Relaxed crystal structures

Na2HgGeTe4 (I-42m), relaxed in r2SCAN:
{"group": "I-42m", "cell": {"a": 8.25, "c": 7.159}, "sites": [["Na", "4c", 0, 0.5, 0], ["Hg", "2a", 0, 0, 0], ["Ge", "2b", 0, 0, 0.5], ["Te", "8i", 0.1785, 0.1785, 0.2798]]}

Na2HgGeTe4 (I-4), relaxed in r2SCAN:
{"group": "I-4", "cell": {"a": 7.198, "c": 11.221}, "sites": [["Na", "2a", 0, 0, 0], ["Na", "2c", 0, 0.5, 0.25], ["Hg", "2b", 0, 0, 0.5], ["Ge", "2d", 0, 0.5, 0.75], ["Te", "8g", 0.2276, 0.2965, 0.8725]]}

Na2HgGeTe4 (I-42m), relaxed in HSEsol:
{"group": "I-42m", "cell": {"a": 8.125, "c": 7.038}, "sites": [["Na", "4c", 0, 0.5, 0], ["Hg", "2a", 0, 0, 0], ["Ge", "2b", 0, 0, 0.5], ["Te", "8i", 0.1795, 0.1795, 0.278]]}

Na2HgGeTe4 (I-4), relaxed in HSEsol:
{"group": "I-4", "cell": {"a": 7.14, "c": 11.031}, "sites": [["Na", "2a", 0, 0, 0], ["Na", "2c", 0, 0.5, 0.25], ["Hg", "2b", 0, 0, 0.5], ["Ge", "2d", 0, 0.5, 0.75], ["Te", "8g", 0.2284, 0.298, 0.8729]]}
